Relaxed structures from a DFT study of one Ne atom in hydrogenated amorphous silicon carbide (SiC:H) with 42% H (modelled as Si40C44H60)

They can include metastable forms, forms that only their symmetry keeps from distorting, and reference structures, such as a clean host or a free molecule. Many lattices were held, and may come from another functional. Learned potentials proposed many of the starting structures, and made any amorphous part.

A cell of the film with one added Ne (44 C, 60 H, 1 Ne and 40 Si atoms), relaxed in r2SCAN+rVV10:
145
Lattice="11.5108 0.0147 0.3365 0.017 11.3964 0.351 0.337 0.3487 11.2962" pbc="T T T"
C 2.867 0.776 0.279
H 0.661 6.531 0.335
H 7.403 1.236 0.373
Si 1.1 1.449 0.439
H 10.19 3.81 0.45
H 6.604 8.057 0.531
C 4.281 3.666 0.599
H 8.902 6.191 0.616
H 3.379 4.232 0.85
C 8.009 0.485 0.928
C 11.132 0.315 1.008
Si 10.32 8.079 0.973
H 5.341 10.139 1.104
Si 9.588 1.47 1.239
H 6.895 5.361 1.44
H 4.803 3.417 1.529
C 9.414 6.566 1.511
Si 1.667 8.914 1.707
H 10.168 5.805 1.764
C 1.036 2.514 1.992
H 1.776 3.327 2.021
C 5.243 10.5 2.135
H 1.903 5.705 2.208
Si 6.717 0.149 2.294
H 4.697 6.683 2.28
Si 3.567 11.425 2.253
H 6.688 8.442 2.382
C 11.216 8.901 2.446
H 6.198 1.539 2.505
H 11.563 2.996 2.456
H 7.758 4.261 2.498
C 7.156 5.181 2.493
H 9.627 1.98 2.641
Si 2.305 7.047 2.711
H 8.271 8.985 2.789
C 2.752 9.866 2.925
Si 11.013 10.681 2.874
H 6.229 4.978 3.022
Si 8.277 6.633 2.95
H 3.757 2.263 3.079
C 4.175 7.192 3.106
C 7.463 8.313 3.143
Si 4.418 9.11 3.21
C 3.342 1.267 3.273
H 9.633 10.862 3.374
Si 1.492 1.468 3.543
H 11.39 4.958 3.819
C 0.633 11.168 4.023
H 3.836 0.88 4.173
C 1.225 7.726 4.192
Si 10.866 8.09 4.216
H 4.104 4.791 4.3
H 1.878 5.074 4.301
C 7.287 11.008 4.371
C 9.372 6.639 4.47
Si 1.799 9.692 4.496
H 8.324 11.315 4.511
H 0.615 3.418 4.636
H 6.666 0.233 4.699
Si 4.505 6.181 4.694
Si 6.915 9.2 4.733
H 8.542 3.706 4.764
H 6.453 4.775 4.946
Si 10.451 5.238 4.946
C 5.067 9.255 4.949
H 10.005 2.756 5.03
H 9.782 0.43 5.084
C 1.226 2.612 5.054
H 2.216 3.075 5.189
Si 1.59 6.208 5.204
C 9.484 3.671 5.329
C 6.264 5.76 5.388
H 4.795 8.29 5.408
H 4.517 0.344 5.813
Si 7.971 6.572 5.823
C 10.585 9.161 5.782
Si 11.005 11.039 5.768
C 3.191 6.602 6.074
C 7.56 8.314 6.286
H 5.953 5.508 6.415
C 11.482 5.922 6.411
C 2.515 9.812 6.395
Si 4.396 10.268 6.359
H 8.263 11.475 6.529
Si 0.597 2.134 6.775
H 3.418 5.864 6.86
Si 9.068 9.149 6.907
Si 11.392 7.786 6.998
Si 2.323 8.04 7.015
C 11.546 0.348 7.065
Si 9.174 3.774 7.161
C 8.43 5.527 7.401
C 8.475 10.899 7.434
H 5.383 7.148 7.532
H 8.136 2.814 7.639
Si 0.254 4.925 7.627
H 7.422 5.23 7.749
Si 6.378 8.226 7.743
H 1.71 4.637 7.78
H 3.797 0.406 7.919
H 6.385 1.051 7.939
C 5.494 9.86 7.87
Si 1.532 10.781 7.856
C 10.812 3.341 8.014
C 10.002 8.076 8.239
H 4.499 2.988 8.41
Si 6.885 11.043 8.429
Si 9.98 11.398 8.421
C 2.852 0.31 8.472
Si 2.189 2.069 8.576
Si 8.871 6.718 8.788
C 2.717 7.786 8.825
H 4.859 9.832 8.766
H 2.556 6.712 9.006
H 3.784 7.964 9.006
C 3.674 3.09 9.129
H 11.447 5.791 9.134
H 3.438 4.159 9.203
C 7.32 7.652 9.294
Si 10.415 9.431 9.448
C 0.651 10.055 9.408
C 9.938 0.884 9.678
Si 10.693 2.604 9.773
H 6.634 6.933 9.774
C 0.927 2.022 9.921
H 9.339 5.954 9.978
Si 1.689 8.697 10.1
C 7.245 10.662 10.206
H 4.8 10.962 10.446
H 11.505 6.953 10.534
H 5.645 1.869 10.631
Si 7.703 8.902 10.648
Si 3.358 11.18 10.598
Si 4.304 2.501 10.836
Ne 1.667 4.842 10.764
H 6.392 11.039 10.771
Si 11.604 11.697 10.772
C 0.505 7.57 10.937
C 9.498 9.405 11.111
Si 8.797 11.228 11.054
H 8.911 3.661 11.219
C 9.95 3.321 11.336
H 5.276 4.681 11.321
C 2.767 9.552 11.313
H 3.697 8.976 11.479

A cell of the film with one added Ne (44 C, 60 H, 1 Ne and 40 Si atoms), relaxed in r2SCAN+rVV10:
145
Lattice="11.5108 0.0147 0.3365 0.017 11.3964 0.351 0.337 0.3487 11.2962" pbc="T T T"
C 2.846 0.773 0.317
H 0.654 6.465 0.306
H 7.396 1.231 0.394
Si 1.083 1.451 0.475
H 10.225 3.791 0.487
C 4.113 3.72 0.639
H 8.902 6.182 0.636
H 6.607 8.04 0.557
H 3.169 4.266 0.734
C 11.121 0.311 1.04
C 8.001 0.481 0.954
Si 10.326 8.063 0.998
H 5.331 10.137 1.132
Si 9.58 1.465 1.271
H 6.906 5.338 1.46
C 9.412 6.555 1.534
H 4.506 3.533 1.643
Si 1.666 8.908 1.733
H 10.162 5.79 1.791
C 1.019 2.512 2.03
H 1.753 3.33 2.062
H 1.897 5.699 2.243
C 5.234 10.499 2.163
Si 6.707 0.148 2.32
H 4.695 6.682 2.308
Si 3.556 11.421 2.285
H 6.683 8.441 2.407
H 6.187 1.539 2.527
H 11.544 2.986 2.501
H 7.758 4.251 2.54
C 7.155 5.171 2.517
C 11.216 8.894 2.469
H 9.614 1.969 2.676
Si 2.302 7.042 2.739
H 8.268 8.98 2.814
Si 11.007 10.673 2.902
H 6.223 4.973 3.039
Si 8.273 6.629 2.971
C 2.746 9.86 2.955
H 3.756 2.251 3.131
C 4.172 7.19 3.134
C 7.459 8.308 3.167
Si 4.413 9.107 3.239
C 3.332 1.256 3.31
H 9.626 10.845 3.404
Si 1.483 1.462 3.576
H 11.397 4.964 3.844
C 0.627 11.162 4.052
H 3.817 0.859 4.21
C 1.223 7.72 4.22
Si 10.865 8.084 4.241
H 4.101 4.789 4.327
H 1.878 5.066 4.334
C 7.281 11.007 4.395
C 9.373 6.638 4.489
Si 1.794 9.687 4.525
H 8.317 11.315 4.535
H 6.659 0.229 4.726
H 0.617 3.416 4.672
Si 4.503 6.179 4.721
H 8.548 3.704 4.78
Si 6.912 9.198 4.758
H 10.011 2.755 5.044
H 6.452 4.774 4.966
Si 10.453 5.239 4.968
C 5.064 9.251 4.978
H 9.776 0.424 5.114
C 1.222 2.605 5.089
H 2.214 3.061 5.227
Si 1.589 6.203 5.233
C 9.49 3.67 5.344
C 6.264 5.759 5.409
H 4.794 8.286 5.436
H 4.517 0.34 5.846
Si 7.973 6.571 5.841
C 10.583 9.155 5.808
Si 11 11.033 5.797
C 3.19 6.6 6.101
C 7.559 8.311 6.31
H 5.956 5.507 6.437
C 11.479 5.92 6.439
C 2.513 9.81 6.425
Si 4.394 10.264 6.389
H 8.259 11.47 6.56
Si 0.589 2.127 6.808
H 3.418 5.864 6.888
Si 9.066 9.144 6.934
Si 11.391 7.782 7.025
Si 2.321 8.038 7.042
C 11.541 0.341 7.095
Si 9.174 3.77 7.174
C 8.432 5.524 7.414
C 8.471 10.893 7.464
H 8.132 2.806 7.632
Si 0.26 4.912 7.649
H 5.382 7.144 7.555
H 1.715 4.604 7.766
H 7.422 5.233 7.753
Si 6.378 8.219 7.769
C 5.492 9.854 7.901
Si 1.529 10.777 7.887
H 3.79 0.41 7.952
H 6.384 1.046 7.981
C 10.803 3.336 8.042
C 10.002 8.072 8.265
C 2.846 0.31 8.504
H 4.481 3.039 8.465
Si 6.882 11.035 8.462
Si 9.976 11.393 8.451
Si 2.179 2.067 8.61
Si 8.872 6.71 8.806
H 4.856 9.823 8.796
C 2.719 7.784 8.85
H 2.557 6.711 9.032
H 3.787 7.963 9.028
C 3.648 3.101 9.179
H 11.493 5.771 9.171
H 3.374 4.161 9.273
C 7.322 7.641 9.319
C 0.649 10.051 9.441
Si 10.414 9.426 9.477
C 9.931 0.879 9.708
Si 10.682 2.603 9.804
Ne 6.981 4.026 9.838
H 6.635 6.921 9.796
C 0.916 2.027 9.955
H 9.35 5.94 9.989
Si 1.692 8.691 10.127
C 7.244 10.647 10.237
H 11.488 6.98 10.52
H 4.798 10.989 10.481
Si 3.352 11.184 10.631
H 5.623 1.92 10.738
Si 7.706 8.888 10.675
H 6.389 11.019 10.803
Si 11.597 11.696 10.804
Si 4.262 2.52 10.894
C 0.505 7.552 10.948
C 9.5 9.394 11.141
Si 8.794 11.218 11.085
H 8.926 3.686 11.284
C 2.77 9.549 11.34
C 9.956 3.32 11.377
H 5.156 4.733 11.423
H 3.702 8.973 11.506

A cell of the film with one added Ne (44 C, 60 H, 1 Ne and 40 Si atoms), relaxed in r2SCAN+rVV10:
145
Lattice="11.5108 0.0147 0.3365 0.017 11.3964 0.351 0.337 0.3487 11.2962" pbc="T T T"
C 2.862 0.786 0.264
H 0.662 6.471 0.259
H 7.402 1.231 0.35
Si 1.095 1.462 0.424
H 10.189 3.813 0.429
H 6.613 8.048 0.515
C 4.181 3.723 0.563
H 8.918 6.183 0.596
H 3.253 4.291 0.695
C 8.009 0.484 0.91
C 11.13 0.323 0.992
Si 10.334 8.07 0.953
H 5.34 10.145 1.087
Si 9.585 1.474 1.221
H 6.9 5.377 1.404
H 4.615 3.525 1.548
C 9.423 6.562 1.494
Si 1.671 8.918 1.687
H 10.176 5.802 1.756
C 1.033 2.523 1.978
H 1.771 3.337 2.01
C 5.241 10.507 2.117
H 1.901 5.709 2.191
Si 3.565 11.432 2.236
Si 6.716 0.154 2.276
H 4.697 6.688 2.26
H 11.559 3.002 2.445
H 6.693 8.454 2.362
C 11.221 8.904 2.424
H 6.199 1.546 2.486
H 7.749 4.267 2.463
C 7.153 5.19 2.457
H 9.622 1.984 2.623
Si 2.305 7.051 2.692
H 8.277 8.99 2.773
Si 8.277 6.638 2.926
C 2.752 9.871 2.907
Si 11.014 10.684 2.855
H 6.22 4.99 2.978
H 3.76 2.265 3.072
C 4.174 7.197 3.085
C 7.467 8.318 3.122
Si 4.418 9.114 3.192
C 3.34 1.27 3.26
H 9.633 10.86 3.355
Si 1.49 1.472 3.527
H 11.39 4.96 3.802
C 0.633 11.171 4.005
H 3.831 0.877 4.159
C 1.226 7.728 4.172
Si 10.868 8.092 4.196
H 4.109 4.797 4.282
H 1.878 5.074 4.284
C 9.372 6.643 4.448
C 7.286 11.012 4.352
Si 1.8 9.695 4.478
H 8.322 11.321 4.494
H 0.61 3.419 4.62
H 6.663 0.232 4.682
H 8.537 3.712 4.743
Si 4.506 6.189 4.674
Si 6.917 9.204 4.714
H 6.469 4.808 4.879
Si 10.449 5.242 4.927
C 5.069 9.255 4.931
C 1.222 2.614 5.038
H 9.999 2.759 5.007
H 9.781 0.431 5.067
H 2.211 3.078 5.176
Si 1.59 6.21 5.185
C 9.479 3.674 5.308
C 6.269 5.773 5.354
H 4.801 8.289 5.388
Ne 5.818 2.561 5.576
Si 11.005 11.04 5.75
H 4.511 0.338 5.797
Si 7.973 6.58 5.801
C 10.587 9.163 5.762
C 3.192 6.605 6.054
C 7.563 8.32 6.268
Si 4.396 10.265 6.343
H 5.962 5.479 6.373
C 11.48 5.925 6.392
C 2.516 9.813 6.378
H 8.262 11.479 6.515
Si 0.591 2.134 6.757
H 3.421 5.867 6.84
Si 9.071 9.152 6.889
C 11.546 0.348 7.048
Si 11.393 7.787 6.979
Si 2.323 8.042 6.996
Si 9.17 3.777 7.139
C 8.428 5.531 7.378
C 8.475 10.902 7.418
H 5.392 7.142 7.509
H 8.13 2.819 7.618
Si 0.262 4.918 7.602
H 1.717 4.612 7.718
H 7.419 5.238 7.726
Si 6.381 8.224 7.724
Si 1.534 10.784 7.839
H 3.796 0.418 7.901
H 6.384 1.048 7.939
C 5.495 9.858 7.855
C 10.806 3.342 7.994
C 10.005 8.078 8.219
H 4.473 3.076 8.401
Si 6.886 11.04 8.416
Si 9.981 11.399 8.405
C 2.852 0.318 8.454
Si 2.181 2.074 8.557
Si 8.875 6.718 8.765
C 2.725 7.789 8.804
H 4.859 9.829 8.751
H 2.564 6.716 8.991
H 3.793 7.968 8.98
C 3.642 3.118 9.121
H 11.493 5.776 9.125
H 3.354 4.172 9.23
C 7.325 7.649 9.276
Si 10.419 9.432 9.431
C 0.655 10.057 9.393
C 9.939 0.884 9.662
Si 10.687 2.609 9.754
H 6.639 6.929 9.753
C 0.923 2.035 9.905
H 9.353 5.95 9.949
Si 1.698 8.699 10.081
C 7.249 10.654 10.192
H 4.804 10.988 10.43
H 11.494 6.988 10.475
H 5.635 1.925 10.635
Si 7.71 8.896 10.632
Si 3.36 11.192 10.581
Si 4.279 2.528 10.824
H 6.396 11.03 10.758
Si 11.604 11.703 10.757
C 0.513 7.559 10.902
Si 8.801 11.223 11.039
C 9.507 9.399 11.094
H 8.905 3.666 11.204
C 9.944 3.325 11.318
H 5.22 4.717 11.315
C 2.774 9.559 11.294
H 3.706 8.985 11.461

A cell of the film with one added Ne (44 C, 60 H, 1 Ne and 40 Si atoms), relaxed in r2SCAN+rVV10:
145
Lattice="11.2553 -0.079 0.1815 -0.0796 11.4437 -0.0946 0.1815 -0.0948 11.2771" pbc="T T T"
Si 0.4 6.783 0.045
C 0.794 2.996 0.057
H 6.094 7.765 0.107
C 6.629 2.822 0.373
C 2.009 5.903 0.356
C 1.696 0.095 0.611
H 9.586 5.566 0.579
H 1.77 8.855 0.689
H 3.261 3.571 0.882
Si 7.903 1.587 1.008
Si 1.917 4.186 0.991
H 2.702 6.47 0.987
H 4.343 9.974 1.01
C 9.375 2.812 1.092
H 4.459 1.69 1.213
H 6.396 3.51 1.2
Si 8.835 7.987 1.166
Si 11.019 11.255 1.207
H 7.602 5.794 1.328
Si 11.012 2.046 1.571
C 10.696 7.644 1.56
C 8.039 9.685 1.628
H 8.993 3.671 1.659
H 6.974 9.435 1.762
H 11.216 8.539 1.909
C 7.824 6.631 2.004
C 4.196 1.418 2.237
Si 2.379 0.743 2.263
H 6.862 7.015 2.357
H 10.678 6.96 2.423
H 5.404 10.374 2.515
C 7.409 0.96 2.776
C 0.876 1.861 2.831
H 4.027 4.191 2.775
C 1.485 4.636 2.788
H 0.435 4.984 2.765
H 8.349 6.227 2.879
Si 5.55 0.346 3.044
C 10.442 10.803 2.99
Si 8.501 10.892 3.038
H 2.087 5.508 3.062
Ne 3.999 7.887 3.244
Si 4.3 2.889 3.429
H 8.568 3.417 3.541
H 9.667 8.156 3.831
H 2.128 10.076 3.785
C 2.027 11.167 3.767
Si 1.444 3.181 3.926
Si 0.374 0.512 4.01
Si 7.551 2.42 3.956
Si 10.153 9.463 4.343
C 5.871 3.122 4.361
H 6.074 5.894 4.357
H 6.982 8.207 4.635
C 3.001 2.463 4.708
C 5.036 0.325 4.875
C 8.64 10.405 4.876
Si 3.161 0.583 5.127
H 9.801 4.697 5.113
H 3.298 5.436 5.137
H 5.22 10.781 5.163
Si 5.737 4.763 5.261
H 0.877 8.577 5.37
Si 5.865 1.794 5.725
C 7.813 1.862 5.73
Si 7.617 9.077 5.667
Si 0.098 3.09 5.754
H 10.222 6.647 5.807
C 11.202 9.01 5.838
C 10.971 1.081 5.933
C 3.952 4.982 5.896
Si 9.106 0.494 6.103
C 9.893 4.167 6.068
H 0.229 9.991 6.21
Si 3.243 3.291 6.337
Si 8.281 3.457 6.65
H 4.414 8.31 6.551
H 4.011 5.703 6.716
H 6.228 10.96 6.652
C 6.819 4.75 6.802
H 10.164 4.924 6.811
Si 10.211 7.708 6.844
C 6.564 9.953 6.841
C 2.576 0.261 6.947
H 2.509 8.988 6.92
C 1.476 3.081 7.104
C 8.409 8.106 7.142
C 4.789 2.366 7.176
Si 1.032 1.226 7.28
H 2.803 7.139 7.521
Si 5.245 8.995 7.575
Si 7.304 6.497 7.736
C 8.773 0.048 7.899
H 0.182 6.101 7.854
Si 2.634 10.097 7.882
H 8.664 2.944 7.989
H 1.256 3.619 8.036
Si 3.981 0.875 8.068
Si 5.788 3.693 8.094
Si 7.875 9.852 8.124
H 7.925 0.693 8.193
H 2.371 5.736 8.431
C 10.975 6.958 8.407
H 10.48 9.784 8.44
C 4.399 10.488 8.416
H 9.586 0.341 8.552
C 2.727 6.773 8.552
C 5.925 7.527 8.64
H 8.401 4.483 8.735
H 6.765 2.912 8.891
C 0.502 0.858 9.069
C 8.205 5.504 9.057
H 3.022 2.674 9.179
C 4.82 4.696 9.349
Si 4.469 6.532 9.313
Si 1.199 7.699 9.261
H 10.846 1.36 9.441
C 1.595 9.559 9.38
H 3.846 4.223 9.504
Si 11.262 10.454 9.512
C 3.31 1.71 9.622
H 10.159 3.073 9.587
Si 9.682 6.354 9.696
C 7.17 9.955 9.932
H 7.572 5.423 9.954
Si 5.356 10.585 10.026
H 9.287 8.612 10.09
Si 7.01 8.118 10.175
H 4.118 1.954 10.317
H 5.35 4.52 10.297
H 5.559 0.558 10.517
Si 1.713 1.374 10.503
C 8.812 7.744 10.545
H 2.637 5.775 10.642
H 4.383 6.893 10.739
H 7.301 3.31 10.865
Si 10.589 3.524 10.938
C 10.498 5.357 11.041
H 4.456 8.598 11.11
Si 2.435 9.859 11.081
C 10.273 10.353 11.08
H 5.876 2.35 11.243
C 4.287 9.674 11.236
H 10.424 9.291 11.296
Si 8.384 10.66 11.298

A cell of the film with one added Ne (44 C, 60 H, 1 Ne and 40 Si atoms), relaxed in r2SCAN+rVV10:
145
Lattice="11.2553 -0.079 0.1815 -0.0796 11.4437 -0.0946 0.1815 -0.0948 11.2771" pbc="T T T"
Si 0.395 6.78 0.039
C 0.792 2.991 0.052
H 6.088 7.763 0.107
C 2.005 5.896 0.344
C 6.629 2.821 0.371
C 1.694 0.091 0.607
H 9.583 5.562 0.578
H 1.759 8.85 0.682
H 3.264 3.568 0.865
Si 7.903 1.585 1.007
Si 1.919 4.179 0.98
H 2.702 6.464 0.97
H 4.33 9.968 1.012
C 9.375 2.809 1.091
H 4.462 1.681 1.208
H 6.396 3.508 1.199
Si 8.833 7.986 1.165
Si 11.017 11.252 1.206
H 7.606 5.79 1.327
Si 11.011 2.043 1.568
C 10.694 7.64 1.556
C 8.038 9.683 1.629
H 8.992 3.67 1.656
H 6.974 9.432 1.763
H 11.215 8.535 1.906
C 7.824 6.628 2.002
C 4.199 1.411 2.232
Si 2.38 0.737 2.258
H 6.861 7.009 2.355
H 10.675 6.956 2.419
H 5.405 10.366 2.517
C 7.411 0.956 2.774
C 0.878 1.855 2.827
H 4.036 4.182 2.763
C 1.498 4.627 2.777
H 0.453 4.989 2.76
H 8.35 6.226 2.878
Si 5.551 0.341 3.042
H 2.113 5.492 3.046
C 10.44 10.8 2.991
Si 8.5 10.89 3.038
Si 4.307 2.883 3.423
H 8.575 3.41 3.537
H 9.668 8.154 3.829
H 2.129 10.071 3.784
C 2.029 11.162 3.764
Si 1.451 3.174 3.918
Si 0.375 0.508 4.007
Si 7.557 2.414 3.953
Si 10.147 9.461 4.344
C 5.879 3.117 4.355
H 6.093 5.887 4.353
H 6.974 8.21 4.649
C 3.008 2.458 4.702
C 5.039 0.322 4.872
C 8.635 10.405 4.877
Si 3.165 0.58 5.123
H 9.809 4.698 5.104
H 3.35 5.396 5.082
H 5.225 10.779 5.16
Si 5.756 4.756 5.257
H 0.873 8.616 5.406
Ne 1.284 6.219 5.465
Si 5.87 1.791 5.722
C 7.818 1.863 5.73
Si 0.105 3.087 5.746
Si 7.607 9.088 5.676
H 10.124 6.666 5.814
C 10.973 1.08 5.93
C 3.973 4.97 5.877
C 11.18 9.021 5.853
Si 9.107 0.494 6.103
C 9.903 4.169 6.059
H 0.173 10.008 6.231
Si 3.253 3.287 6.329
H 4.412 8.317 6.548
Si 8.291 3.46 6.647
H 4.005 5.717 6.675
H 6.212 10.972 6.659
C 6.831 4.749 6.8
H 10.174 4.927 6.801
C 6.554 9.966 6.846
C 2.578 0.26 6.943
Si 10.181 7.719 6.853
H 2.504 8.988 6.917
C 1.482 3.081 7.096
C 4.794 2.362 7.173
C 8.391 8.125 7.164
Si 1.035 1.225 7.275
H 2.805 7.143 7.516
Si 5.239 8.999 7.577
Si 7.297 6.501 7.742
H 0.165 6.099 7.847
C 8.77 0.052 7.902
Si 2.629 10.097 7.88
H 8.678 2.949 7.986
H 1.261 3.621 8.027
Si 3.981 0.875 8.066
Si 5.793 3.691 8.088
Si 7.863 9.862 8.131
H 7.926 0.704 8.192
H 2.365 5.734 8.415
C 10.962 6.956 8.402
H 10.468 9.783 8.443
C 4.391 10.488 8.421
C 2.72 6.771 8.544
H 9.584 0.344 8.554
C 5.915 7.529 8.641
H 8.384 4.483 8.742
H 6.769 2.911 8.887
C 0.501 0.856 9.064
C 8.193 5.504 9.063
H 3.015 2.674 9.174
C 4.821 4.694 9.34
Si 4.462 6.53 9.309
Si 1.19 7.695 9.254
H 10.847 1.36 9.435
C 1.588 9.555 9.375
H 3.849 4.217 9.495
Si 11.257 10.453 9.51
C 3.308 1.711 9.617
H 10.156 3.069 9.584
Si 9.674 6.352 9.696
C 7.161 9.958 9.937
H 7.562 5.428 9.963
Si 5.346 10.585 10.032
H 9.282 8.612 10.088
Si 7.003 8.119 10.176
H 4.114 1.958 10.312
H 5.35 4.52 10.29
H 5.545 0.556 10.527
Si 1.711 1.37 10.498
C 8.806 7.745 10.544
H 2.626 5.767 10.627
H 4.374 6.887 10.735
H 7.302 3.31 10.865
Si 10.586 3.52 10.935
C 10.493 5.354 11.039
H 4.451 8.592 11.111
Si 2.428 9.853 11.076
C 10.269 10.353 11.079
H 5.875 2.35 11.241
C 4.278 9.668 11.238
H 10.421 9.29 11.293
Si 8.38 10.659 11.3

A cell of the film with one added Ne (44 C, 60 H, 1 Ne and 40 Si atoms), relaxed in r2SCAN+rVV10:
145
Lattice="11.2553 -0.079 0.1815 -0.0796 11.4437 -0.0946 0.1815 -0.0948 11.2771" pbc="T T T"
Si 0.393 6.781 0.05
C 0.793 2.999 0.059
H 6.104 7.792 0.093
C 6.627 2.824 0.375
C 2.005 5.907 0.367
C 1.696 0.098 0.616
H 9.569 5.564 0.555
H 1.77 8.861 0.698
H 3.259 3.575 0.887
Si 7.9 1.586 1.007
Si 1.915 4.187 0.998
H 7.262 6.037 1.041
H 2.691 6.476 1.004
H 4.349 9.976 1.012
C 9.373 2.81 1.089
Si 8.827 7.983 1.132
H 4.457 1.691 1.218
H 6.399 3.512 1.204
Si 11.019 11.258 1.211
Si 11.01 2.049 1.573
H 8.985 3.672 1.649
C 10.678 7.638 1.559
C 8.029 9.676 1.625
C 7.797 6.565 1.838
H 6.965 9.43 1.761
H 11.193 8.533 1.916
C 4.193 1.417 2.241
Si 2.377 0.745 2.266
H 8.418 5.83 2.358
H 10.646 6.953 2.42
H 5.398 10.37 2.521
H 7.044 6.916 2.551
C 7.405 0.959 2.775
C 0.873 1.863 2.835
H 4.016 4.187 2.784
C 1.48 4.634 2.796
H 0.43 4.981 2.773
Si 5.546 0.344 3.047
C 10.44 10.806 2.99
Si 8.498 10.89 3.034
H 2.081 5.508 3.071
Si 4.293 2.885 3.435
H 8.563 3.418 3.539
H 9.683 8.163 3.83
H 2.124 10.074 3.78
C 2.026 11.164 3.767
Si 1.441 3.179 3.935
Si 0.373 0.511 4.011
Si 7.545 2.421 3.956
Si 10.154 9.471 4.346
C 5.865 3.122 4.365
H 5.971 5.899 4.356
Ne 8.372 6.156 4.577
H 6.937 8.255 4.627
C 2.997 2.456 4.715
C 5.035 0.322 4.878
C 8.638 10.41 4.873
Si 3.16 0.577 5.13
H 9.849 4.673 5.141
H 3.272 5.428 5.171
H 5.224 10.78 5.166
Si 5.706 4.759 5.269
H 0.887 8.62 5.387
Si 5.864 1.792 5.727
C 7.812 1.863 5.728
Si 7.609 9.092 5.662
Si 0.105 3.078 5.772
H 10.32 6.647 5.831
C 11.203 9.039 5.847
C 10.974 1.074 5.936
C 3.929 4.966 5.922
Si 9.108 0.497 6.099
C 9.906 4.153 6.099
H 0.21 10.026 6.218
Si 3.237 3.275 6.349
H 4.419 8.322 6.54
Si 8.277 3.456 6.651
H 3.996 5.68 6.747
H 6.232 10.972 6.664
C 6.811 4.751 6.797
H 10.175 4.909 6.843
Si 10.229 7.72 6.846
C 6.567 9.963 6.846
H 2.507 8.979 6.934
C 2.576 0.252 6.951
C 1.479 3.065 7.119
C 8.413 8.1 7.119
C 4.79 2.359 7.181
Si 1.032 1.214 7.287
H 2.802 7.138 7.532
Si 5.247 9 7.572
Si 7.304 6.497 7.727
H 0.196 6.119 7.845
C 8.781 0.052 7.895
Si 2.634 10.092 7.889
H 8.64 2.939 7.994
H 1.257 3.605 8.049
Si 3.981 0.871 8.072
Si 5.785 3.693 8.096
Si 7.882 9.86 8.12
H 7.934 0.697 8.195
H 2.373 5.738 8.449
C 10.987 6.97 8.409
H 10.479 9.782 8.45
C 4.399 10.486 8.419
H 9.598 0.343 8.544
C 2.729 6.776 8.566
C 5.927 7.529 8.633
H 8.404 4.485 8.727
H 6.763 2.918 8.896
C 8.211 5.508 9.045
C 0.501 0.854 9.077
H 3.025 2.673 9.184
Si 4.475 6.535 9.317
Si 1.202 7.703 9.274
H 10.847 1.358 9.445
C 4.82 4.697 9.351
C 1.597 9.561 9.39
H 3.842 4.23 9.505
Si 11.262 10.452 9.522
C 3.311 1.708 9.626
H 10.161 3.067 9.584
Si 9.69 6.358 9.681
H 7.581 5.428 9.945
C 7.173 9.965 9.923
H 9.3 8.624 10.046
Si 5.358 10.588 10.026
Si 7.017 8.129 10.157
H 4.119 1.95 10.321
H 5.348 4.516 10.299
H 5.559 0.561 10.518
Si 1.713 1.375 10.507
C 8.824 7.763 10.51
H 2.64 5.785 10.656
H 4.398 6.893 10.745
H 7.299 3.314 10.867
Si 10.588 3.523 10.935
C 10.495 5.357 11.031
H 4.458 8.601 11.111
Si 2.437 9.862 11.089
C 10.271 10.354 11.088
H 5.872 2.356 11.246
C 4.29 9.678 11.238
H 10.422 9.291 11.304
Si 8.381 10.659 11.298
